Relaxed structures: Ia-3 Tm2O3(110) on F-43m InP(110)

2 cells of Tm2O3(110) on 6 of InP(110), with [001] along [1-1-1]; the film is strained by −1.6% and −1.6% in the plane and +1.8% along its normal. The learned potential PET-MAD placed the film on the substrate, for up to three pairs of terminations. DFT then relaxed up to 6 Å on each side of the interface, with the rest of the substrate held and the rest of the film rigid, and the same atoms of each slab alone.

The strained slab of Ia-3 Tm2O3(110) alone (120 O and 80 Tm atoms), relaxed in r2SCAN+rVV10:
200
Lattice="8.3241 5.886 0 -8.3241 11.772 0 0 0 30.72" pbc="T T F"
O 0.751 2.318 6.808
O -0.619 5.512 6.825
Tm 3.492 5.847 6.85
Tm -4.832 8.79 6.85
O 0.751 11.147 6.808
O -0.619 14.341 6.825
O 3.492 3.712 6.87
O 3.492 12.541 6.87
O 3.134 7.952 7.003
O -5.191 10.895 7.003
Tm -2.68 6.256 7.065
Tm 1.425 9.195 7.088
Tm -6.899 12.138 7.088
Tm -2.68 15.085 7.065
O 5.497 5.575 7.161
O -2.827 8.518 7.161
O 5.278 10.088 7.21
O -3.046 13.031 7.21
Tm -1.022 3.409 7.27
Tm -1.022 12.238 7.27
Tm 2.096 3.281 8.426
Tm 2.096 12.11 8.426
O 0.192 8.247 8.458
O 0.192 17.076 8.458
O 2.313 5.564 8.572
O -6.011 8.507 8.572
O 6.267 7.984 8.734
Tm 4.312 8.945 8.688
O -2.058 10.927 8.734
Tm -4.012 11.888 8.688
Tm 0.14 6.066 8.773
O 2.33 9.976 8.827
O -5.995 12.919 8.827
Tm 0.139 14.895 8.773
O 0.044 3.898 9.092
Tm 6.48 5.878 9.073
O -2.01 6.551 9.08
Tm -1.844 8.821 9.073
O 0.044 12.727 9.092
O -2.01 15.38 9.08
Tm 1.308 8.799 10.425
Tm -7.016 11.742 10.425
O 3.018 3.555 10.474
O 5.294 9.973 10.483
O 3.018 12.384 10.474
O -3.031 12.916 10.483
O 3.373 7.952 10.551
O -4.951 10.895 10.551
Tm -1.19 2.932 10.657
Tm 2.954 5.823 10.668
Tm -5.37 8.766 10.668
Tm -1.19 11.761 10.657
O 5.095 5.531 10.76
O 0.861 6.697 10.81
O 7.67 6.693 10.825
O -3.229 8.474 10.76
O -0.654 9.636 10.825
O 0.861 15.526 10.81
Tm -3.152 6.204 10.914
Tm -3.152 15.033 10.914
O 0.116 3.781 12.191
O 0.116 12.61 12.191
Tm 4.131 9.119 12.253
O 1.928 9.73 12.277
Tm -4.194 12.062 12.253
O -6.396 12.673 12.277
O -1.664 6.802 12.443
O -1.664 15.631 12.443
Tm 2.2 3.096 12.513
Tm 6.362 6.041 12.514
Tm -1.962 8.984 12.514
Tm 2.2 11.925 12.513
O 6.065 8.221 12.588
O -2.259 11.164 12.588
O 2.473 5.29 12.75
O 2.473 14.12 12.75
Tm 0.27 5.901 12.775
O 4.284 11.241 12.836
O -4.04 14.184 12.836
Tm 0.27 14.73 12.775
Tm -0.798 2.931 14.115
Tm -0.798 11.76 14.115
O 5.083 5.394 14.22
O -3.241 8.337 14.22
O 3.565 8.328 14.228
O -4.759 11.271 14.228
O 7.639 6.542 14.273
O -0.685 9.485 14.273
Tm -2.749 6.212 14.378
Tm 1.464 9.192 14.38
Tm -6.86 12.135 14.38
Tm -2.749 15.041 14.378
O 1.356 2.642 14.532
O -0.907 5.046 14.536
O 1.025 7.07 14.486
O 1.356 11.471 14.532
O -0.907 13.875 14.536
O 1.025 15.899 14.486
Tm 3.121 6.199 14.644
Tm -5.203 9.142 14.644
O 4.335 11.173 15.921
O -3.989 14.116 15.921
Tm 6.276 6.226 15.979
O 6.442 8.512 16.004
Tm -2.048 9.169 15.979
O -1.882 11.455 16.004
O 2.074 5.032 16.177
Tm 0.117 6.04 16.245
Tm 4.282 8.981 16.245
Tm -4.042 11.924 16.245
O 2.074 13.861 16.177
Tm 0.117 14.869 16.245
O -1.839 7.048 16.314
O -1.839 15.877 16.314
Tm 2.287 2.909 16.508
O 2.12 9.452 16.483
Tm 2.287 11.738 16.508
O -6.204 12.395 16.483
O 4.227 6.79 16.567
O -4.097 9.733 16.567
Tm -2.885 5.879 17.846
Tm -2.885 14.708 17.846
O -0.787 5.008 18.003
O 7.208 6.493 17.956
O 1.145 7.033 17.952
O -1.116 9.436 17.956
O -0.787 13.837 18.003
O 1.145 15.862 17.952
Tm -1.225 2.886 18.108
Tm 2.985 5.867 18.111
Tm -5.339 8.81 18.111
Tm -1.225 11.715 18.108
O 0.924 2.594 18.216
O 0.924 11.423 18.216
O 3.479 3.741 18.268
O 4.996 9.635 18.261
O -3.328 12.578 18.261
O 3.479 12.57 18.268
Tm 1.038 9.15 18.374
Tm -7.286 12.093 18.374
O 4.275 6.742 19.711
O -4.049 9.685 19.711
Tm -0.052 6.17 19.798
O -2.256 6.75 19.829
Tm -0.052 14.999 19.798
O -2.256 15.579 19.829
Tm 2.175 3.092 20.044
Tm 6.371 6.046 20.035
Tm -1.953 8.989 20.035
O 2.485 9.746 19.982
Tm 2.175 11.921 20.044
O -5.839 12.689 19.982
O 1.899 5.283 20.102
O 1.899 14.112 20.102
O -1.655 2.386 20.312
Tm 4.449 8.855 20.289
O -1.655 11.215 20.312
Tm -3.875 11.798 20.289
O 0.137 8.301 20.387
O 0.137 17.13 20.387
Tm 3.326 5.856 21.699
Tm -4.998 8.799 21.699
O 3.453 3.608 21.816
O 3.453 12.437 21.816
O 0.929 2.48 21.858
O -0.59 5.401 21.859
O 0.929 11.31 21.858
O -0.59 14.23 21.859
Tm -2.718 6.227 22.005
Tm -2.718 15.056 22.005
O 5.551 5.597 22.094
O 3.248 8.009 22.112
O -2.773 8.54 22.094
Tm 1.378 9.174 22.053
O 5.182 9.95 22.142
O -5.076 10.952 22.112
Tm -6.946 12.117 22.053
O -3.142 12.893 22.142
Tm -1.056 3.204 22.429
Tm -1.056 12.033 22.429
Tm 2.078 3.33 23.601
O 2.301 5.594 23.613
O 0.102 8.258 23.557
O -6.023 8.537 23.613
Tm 2.078 12.159 23.601
O 0.102 17.087 23.557
Tm 0.126 6.011 23.837
Tm 4.217 8.929 23.759
Tm -4.107 11.873 23.759
Tm 0.126 14.84 23.837
Tm 6.453 5.767 24.034
O 6.098 7.895 23.987
Tm -1.871 8.71 24.034
O 2.504 10.105 23.995
O -2.226 10.838 23.987
O -5.82 13.048 23.995
O -2.108 6.553 24.119
O -2.108 15.382 24.119
O 0.095 3.89 24.173
O 0.095 12.719 24.173

The interface (66 In, 120 O, 66 P and 80 Tm atoms), relaxed in r2SCAN+rVV10:
332
Lattice="8.3241 5.886 0 -8.3241 11.772 0 0 0 56" pbc="T T F"
P -2.083 4.235 7.611
P 2.079 4.235 7.611
P -6.245 10.121 7.611
P -2.083 10.121 7.611
P 2.079 10.121 7.611
P -2.083 16.007 7.611
In -0.003 5.468 8.272
In 4.159 5.468 8.272
In -4.165 11.354 8.272
In -0.003 11.354 8.272
In 4.16 11.354 8.272
In -0.003 17.24 8.272
In 2.084 2.93 9.832
In -2.079 8.816 9.832
In 2.084 8.816 9.832
In 6.246 8.816 9.832
In -2.079 14.702 9.832
In 2.084 14.702 9.832
P 0.002 1.466 9.932
P -4.16 7.352 9.932
P 0.002 7.352 9.932
P 4.164 7.352 9.932
P -4.16 13.238 9.932
P 0.002 13.238 9.932
P -2.08 4.383 11.965
P 2.082 4.383 11.965
In 0.002 5.865 12.025
In 4.164 5.865 12.025
P -6.242 10.269 11.965
P -2.08 10.269 11.965
P 2.082 10.269 11.965
In -4.16 11.752 12.025
In 0.002 11.752 12.025
In 4.164 11.752 12.025
P -2.08 16.155 11.965
In 0.002 17.638 12.025
P 0 1.472 14.072
In -2.081 2.943 14.072
In 2.081 2.943 14.072
P -4.162 7.358 14.072
P 0 7.358 14.072
P 4.162 7.358 14.072
In -6.243 8.829 14.072
In -2.081 8.829 14.072
In 2.081 8.829 14.072
P -4.162 13.244 14.072
P 0 13.244 14.072
In -2.081 14.715 14.072
In 0 0 16.153
P -2.081 4.415 16.153
P 2.081 4.415 16.153
P 6.243 4.414 16.153
In -4.162 5.886 16.153
In 0 5.886 16.153
In 4.162 5.886 16.153
P -6.243 10.301 16.153
P -2.081 10.301 16.153
P 2.081 10.301 16.153
In -4.162 11.772 16.153
In 0 11.772 16.153
P 0 1.472 18.234
In -2.081 2.943 18.234
In 2.081 2.943 18.234
P -4.162 7.358 18.234
P 0 7.358 18.234
P 4.162 7.358 18.234
In -6.243 8.829 18.234
In -2.081 8.829 18.234
In 2.081 8.829 18.234
P -4.162 13.244 18.234
P 0 13.244 18.234
In -2.081 14.715 18.234
In 0 0 20.315
P -2.081 4.415 20.315
P 2.081 4.415 20.315
P 6.243 4.414 20.315
In -4.162 5.886 20.315
In 0 5.886 20.315
In 4.162 5.886 20.315
P -6.243 10.301 20.315
P -2.081 10.301 20.315
P 2.081 10.301 20.315
In -4.162 11.772 20.315
In 0 11.772 20.315
P 0 1.472 22.396
In -2.081 2.943 22.396
In 2.081 2.943 22.396
P -4.162 7.358 22.396
P 0 7.358 22.396
P 4.162 7.358 22.396
In -6.243 8.829 22.396
In -2.081 8.829 22.396
In 2.081 8.829 22.396
P -4.162 13.244 22.396
P 0 13.244 22.396
In -2.081 14.715 22.396
P 2.135 4.425 24.434
In 8.252 5.842 24.395
In 4.241 5.853 24.441
P -2.096 10.342 24.422
In 4.14 11.722 24.425
P -2.065 4.433 24.537
In 0.043 5.887 24.495
P -6.269 10.318 24.488
P 2.053 10.29 24.478
In -0.001 11.801 24.523
In -4.177 11.814 24.55
P -2.076 16.055 24.551
P 0.02 1.666 26.321
P -4.237 7.421 26.434
In -2.082 8.784 26.399
In 2.213 2.959 26.507
P 4.205 7.28 26.495
In 2.207 8.799 26.544
P 0.04 7.401 26.573
In 1.961 14.708 26.554
In 6.147 8.854 26.665
P -0.012 13.114 26.739
P -4.13 13.145 26.778
In -2.058 14.683 26.793
In -0.069 17.458 27.873
P 2.185 4.333 28.547
In 0.126 5.692 28.471
In 3.907 11.887 28.455
P -2.103 9.955 28.593
In 0.067 11.266 28.597
P 6.27 4.489 28.748
In -4.262 11.334 28.686
P -2.168 4.671 28.775
In 4.21 6.174 28.848
P 2.225 9.964 28.81
P -6.437 10.132 28.765
O -2.115 4.208 30.371
O -4.722 6.751 30.476
O -0.006 1.504 30.736
O 0.137 6.244 30.73
Tm -0.137 8.448 30.769
O -2.035 13.066 30.834
O 0.014 10.686 30.854
Tm -0.217 16.986 30.94
Tm 6.17 7.849 31.04
O -4.324 11.554 31.032
Tm 2.183 5.203 31.1
Tm 2.044 14.038 31.078
O 3.87 4.032 31.196
Tm -2.169 10.988 31.201
Tm 4.105 10.644 31.31
Tm -3.966 13.801 31.31
O 0.203 14.972 31.347
O 4.245 8.574 31.58
O -1.977 8.771 31.599
O 6.288 5.855 31.686
Tm -0.917 4.961 32.413
O -5.143 9.035 32.613
Tm -0.934 13.727 32.592
Tm 0.732 1.965 32.728
O 1.114 4.164 32.652
O 0.802 8.539 32.668
O -2.946 5.687 32.819
O 3.071 6.13 32.802
O -7.468 11.499 32.762
O 1.228 12.915 32.761
O -1.361 2.876 32.905
Tm 4.888 4.888 32.907
Tm -3.353 7.829 32.858
Tm 0.718 10.822 32.907
O -5.434 13.409 32.942
O 2.843 10.481 33.032
Tm -5.354 11.198 33.042
O -1.358 11.6 33.116
O -2.884 14.531 33.072
Tm 2.959 8.228 33.188
O -0.363 5.815 34.386
O -2.155 8.671 34.428
Tm 1.868 5.24 34.467
O 6.209 5.764 34.481
Tm 1.91 14.101 34.48
O -0.256 14.673 34.516
O -3.894 11.718 34.615
Tm -0.066 8.024 34.7
O 4.436 8.803 34.692
Tm 4.153 10.96 34.733
Tm -4.205 13.903 34.727
Tm -0.032 16.886 34.724
O 3.782 4.304 34.824
O -4.478 7.249 34.764
O 0.235 1.456 34.906
Tm 6.376 7.88 34.945
O 0.219 10.186 34.985
O -6.242 10.316 34.995
Tm -1.976 10.799 35.018
O 1.988 7.344 35.082
Tm 5.279 4.913 36.314
Tm -3.045 7.856 36.314
O 1.335 4.431 36.424
O 2.847 10.327 36.42
O -5.477 13.27 36.42
O 1.335 13.26 36.424
O -2.923 5.588 36.472
O -2.923 14.417 36.472
Tm -0.777 5.294 36.576
Tm 3.334 8.204 36.579
Tm -4.99 11.147 36.579
Tm -0.777 14.123 36.576
O -1.217 3.17 36.684
O 5.173 7.029 36.737
O -0.89 7.564 36.729
O -3.151 9.972 36.737
O -1.217 11.999 36.684
O -0.889 16.393 36.729
Tm 0.887 2.305 36.842
Tm 0.887 11.134 36.842
O 2.095 7.271 38.12
O -6.229 10.214 38.12
O 4.206 4.602 38.206
O -4.119 7.545 38.206
Tm 4.048 11.151 38.182
Tm -4.276 14.094 38.182
O -0.16 1.127 38.372
Tm 2.046 5.077 38.442
Tm 6.206 8.021 38.443
O -0.16 9.956 38.372
Tm -2.118 10.964 38.443
Tm 2.046 13.906 38.442
O 4.25 9.028 38.517
O -4.074 11.971 38.517
O -0.114 5.551 38.679
Tm 0.044 7.832 38.704
O -0.114 14.38 38.679
Tm 0.044 16.661 38.704
O 1.996 2.884 38.765
O 1.996 11.713 38.765
Tm 3.201 7.849 40.044
Tm -5.123 10.792 40.044
O -1.082 3.125 40.149
O -1.082 11.954 40.149
O -3.343 5.534 40.157
O 5.308 6.984 40.202
O -3.016 9.927 40.202
O -3.343 14.363 40.157
Tm 0.757 1.953 40.307
Tm 4.867 4.861 40.309
Tm -3.457 7.804 40.309
Tm 0.757 10.782 40.307
O -1.309 7.51 40.415
O -1.309 16.339 40.415
O 2.755 5.722 40.461
O -5.569 8.665 40.461
O 1.243 8.656 40.465
O -7.081 11.599 40.465
Tm -1.187 5.243 40.573
Tm -1.187 14.072 40.573
O 2.043 2.814 41.85
Tm 6.06 8.164 41.908
O 3.85 8.769 41.933
Tm -2.264 11.107 41.908
O 2.043 11.643 41.85
O -4.474 11.712 41.933
O 0.263 5.841 42.106
O 0.263 14.67 42.106
O -0.334 1.373 42.243
Tm -0.036 8.022 42.174
O -0.334 10.202 42.243
Tm 4.127 10.962 42.174
Tm -4.197 13.905 42.174
Tm -0.036 16.851 42.174
O 4.403 4.329 42.412
Tm 2.192 4.933 42.437
O -3.921 7.272 42.412
Tm 2.192 13.762 42.437
O -2.113 4.397 42.496
O -2.113 13.226 42.496
Tm 1.137 1.972 43.852
O -1.318 7.362 43.938
Tm 1.137 10.801 43.852
O -1.318 16.191 43.938
O 5.502 7.376 43.958
O 1.23 8.531 43.983
O -2.822 10.319 43.958
O -7.094 11.474 43.983
Tm -0.844 5.224 44.123
Tm 3.391 8.237 44.094
Tm -4.934 11.18 44.094
Tm -0.844 14.053 44.123
O 2.947 6.087 44.227
O -5.378 9.03 44.227
O 1.025 4.096 44.281
O 3.327 10.527 44.297
O 1.025 12.925 44.281
O -4.997 13.47 44.297
Tm 5.025 5.227 44.356
Tm -3.299 8.17 44.356
Tm -0.104 8.176 45.746
Tm -0.104 17.005 45.746
O 0.071 1.64 45.788
O -2.083 4.304 45.754
O 0.071 10.469 45.788
O -2.083 13.133 45.754
O 4.023 4.087 46.024
O -4.301 7.03 46.024
Tm 2.022 5.085 46.142
O 0.045 6.051 46.1
Tm 6.185 7.995 46.055
Tm -2.139 10.938 46.055
Tm 2.022 13.914 46.142
O 0.045 14.88 46.1
O 6.161 5.797 46.346
O 3.946 8.448 46.276
O -2.163 8.74 46.346
O -4.378 11.391 46.276
Tm 4.173 10.77 46.444
Tm -4.151 13.714 46.444
Tm -0.989 4.785 47.648
Tm -0.99 13.614 47.648
O 1.05 3.972 47.698
O 1.05 12.801 47.698
Tm 4.959 4.891 47.833
Tm -3.365 7.834 47.833
O 0.773 8.431 47.774
O -7.551 11.374 47.774
Tm 0.66 1.892 47.896
O 3.179 6.046 47.932
O -5.145 8.989 47.932
Tm 0.66 10.721 47.896
O -1.444 2.64 48.073
O -2.791 5.845 48.143
Tm 2.822 8.165 48.109
O 2.832 10.318 48.096
Tm -5.502 11.108 48.109
O -1.444 11.469 48.073
O -5.492 13.261 48.096
O -2.791 14.674 48.143

The strained slab of Ia-3 Tm2O3(110) alone (120 O and 80 Tm atoms), relaxed in r2SCAN+rVV10:
200
Lattice="8.3241 5.886 0 -8.3241 11.772 0 0 0 30.72" pbc="T T F"
O 0.077 1.579 6.837
O -2.041 4.241 6.763
O 0.077 10.409 6.836
O -2.041 13.07 6.763
Tm -0.157 8.285 6.949
Tm -0.157 17.114 6.949
O 3.789 3.89 6.971
O 0.263 6.182 7.016
O -4.535 6.834 6.971
O 0.263 15.011 7.016
Tm 6.241 8.041 7.148
Tm -2.083 10.984 7.148
Tm 2.106 5.092 7.188
Tm 2.106 13.921 7.188
O 4.116 8.481 7.342
Tm 4.327 10.707 7.344
O -4.208 11.424 7.342
Tm -3.997 13.65 7.344
O 6.227 5.8 7.403
O -2.097 8.743 7.403
Tm -0.908 4.938 8.464
Tm -0.909 13.767 8.464
O 3.095 6.059 8.732
O -5.229 9.002 8.732
O 1.164 4.085 8.751
Tm 4.925 4.848 8.808
Tm -3.399 7.791 8.807
O 0.812 8.501 8.78
O -7.512 11.444 8.78
O 1.164 12.914 8.751
Tm 0.758 1.938 8.876
Tm 0.758 10.767 8.876
O -1.334 2.782 9.046
O -2.88 5.682 9.01
O 2.888 10.43 9.029
O -1.334 11.611 9.046
O -5.436 13.373 9.029
O -2.881 14.511 9.01
Tm 2.999 8.21 9.143
Tm -5.325 11.153 9.143
O 6.205 5.717 10.412
O -2.119 8.66 10.412
Tm 1.905 5.235 10.52
O -0.282 5.807 10.493
Tm 1.905 14.064 10.52
O -0.282 14.636 10.493
O 4.456 8.762 10.681
O -3.868 11.705 10.681
O 3.837 4.288 10.803
O -4.487 7.232 10.803
Tm -0.036 8.003 10.766
Tm 4.161 10.945 10.756
Tm -4.163 13.888 10.756
Tm -0.036 16.832 10.766
O 0.241 1.374 10.988
Tm 6.378 7.837 11.005
O 0.241 10.203 10.987
Tm -1.946 10.78 11.005
O 2.057 7.328 11.077
O -6.267 10.271 11.077
Tm 5.295 4.888 12.345
Tm -3.029 7.831 12.345
O 1.351 4.406 12.455
O -2.907 5.563 12.503
O 2.863 10.303 12.452
O -5.461 13.246 12.452
O 1.351 13.235 12.455
O -2.907 14.392 12.503
Tm -0.761 5.269 12.607
Tm 3.349 8.179 12.61
Tm -4.975 11.122 12.61
Tm -0.761 14.098 12.607
O -1.202 3.146 12.715
O -1.202 11.975 12.715
O 5.188 7.004 12.768
O -0.874 7.539 12.76
O -3.136 9.947 12.768
O -0.874 16.368 12.76
Tm 0.903 2.28 12.873
Tm 0.903 11.109 12.873
O 4.221 4.577 14.238
O 2.111 7.246 14.151
O -4.103 7.52 14.238
O -6.214 10.189 14.151
Tm 4.064 11.126 14.213
Tm -4.26 14.069 14.213
O -0.144 1.102 14.403
O -0.144 9.931 14.403
Tm 2.061 5.052 14.473
Tm 6.222 7.996 14.474
O 4.265 9.003 14.548
Tm -2.102 10.939 14.474
O -4.059 11.946 14.548
Tm 2.061 13.881 14.473
O -0.099 5.526 14.71
Tm 0.06 7.807 14.736
O -0.099 14.355 14.71
Tm 0.06 16.636 14.736
O 2.012 2.859 14.796
O 2.012 11.688 14.796
Tm 3.216 7.824 16.075
Tm -5.108 10.767 16.075
O -1.066 3.101 16.18
O -3.327 5.509 16.189
O 5.324 6.959 16.233
O -3 9.902 16.233
O -1.066 11.93 16.18
O -3.327 14.338 16.189
Tm 0.773 1.928 16.338
Tm 4.883 4.836 16.341
Tm -3.441 7.779 16.341
Tm 0.773 10.757 16.338
O -1.294 7.485 16.447
O -1.294 16.314 16.447
O 2.771 5.697 16.492
O -5.553 8.64 16.492
O 1.259 8.632 16.497
O -7.065 11.575 16.497
Tm -1.171 5.218 16.604
Tm -1.171 14.048 16.604
O 2.058 2.789 17.882
Tm 6.076 8.139 17.939
Tm -2.249 11.082 17.939
O 2.058 11.618 17.882
O 3.865 8.744 17.964
O -4.459 11.687 17.964
O 0.278 5.817 18.137
O 0.278 14.646 18.137
Tm -0.02 7.997 18.205
Tm 4.143 10.938 18.205
Tm -4.181 13.881 18.205
Tm -0.02 16.826 18.205
O -0.318 1.348 18.274
O -0.318 10.178 18.274
O 4.419 4.304 18.444
O -3.905 7.247 18.444
O -2.097 4.372 18.528
Tm 2.208 4.908 18.468
O -2.097 13.202 18.528
Tm 2.208 13.737 18.468
Tm 1.153 1.948 19.884
Tm 1.153 10.777 19.884
O -1.302 7.338 19.97
O 5.518 7.351 19.989
O 1.245 8.506 20.014
O -2.806 10.294 19.989
O -7.079 11.449 20.014
O -1.302 16.167 19.97
Tm 3.406 8.213 20.125
Tm -4.918 11.156 20.125
Tm -0.828 5.2 20.154
Tm -0.828 14.029 20.154
O 1.04 4.072 20.312
O 2.962 6.063 20.259
O -5.362 9.006 20.259
O 3.342 10.502 20.328
O 1.04 12.901 20.312
O -4.982 13.445 20.328
Tm 5.04 5.202 20.387
Tm -3.284 8.145 20.387
O 0.087 1.616 21.82
O -2.067 4.28 21.785
Tm -0.089 8.151 21.777
O 0.087 10.445 21.82
O -2.067 13.109 21.785
Tm -0.089 16.98 21.777
O 4.039 4.062 22.056
O 0.06 6.026 22.131
O -4.285 7.005 22.056
Tm 6.201 7.971 22.086
Tm -2.123 10.914 22.086
O 0.06 14.855 22.131
Tm 2.038 5.06 22.173
Tm 2.038 13.889 22.173
O 3.962 8.423 22.307
O -4.362 11.366 22.307
O 6.177 5.773 22.377
O -2.147 8.716 22.377
Tm 4.189 10.746 22.475
Tm -4.136 13.689 22.475
O 1.065 3.947 23.73
Tm -0.974 4.761 23.68
O 1.065 12.776 23.73
Tm -0.974 13.59 23.68
O 0.789 8.406 23.805
O -7.535 11.349 23.805
Tm 0.676 1.867 23.927
Tm 4.975 4.867 23.864
Tm -3.349 7.81 23.864
Tm 0.676 10.696 23.927
O 3.195 6.021 23.963
O -5.129 8.964 23.963
O -1.428 2.616 24.104
Tm 2.838 8.14 24.14
O 2.848 10.294 24.127
Tm -5.486 11.083 24.14
O -1.428 11.445 24.104
O -5.476 13.237 24.127
O -2.775 5.821 24.174
O -2.775 14.65 24.174
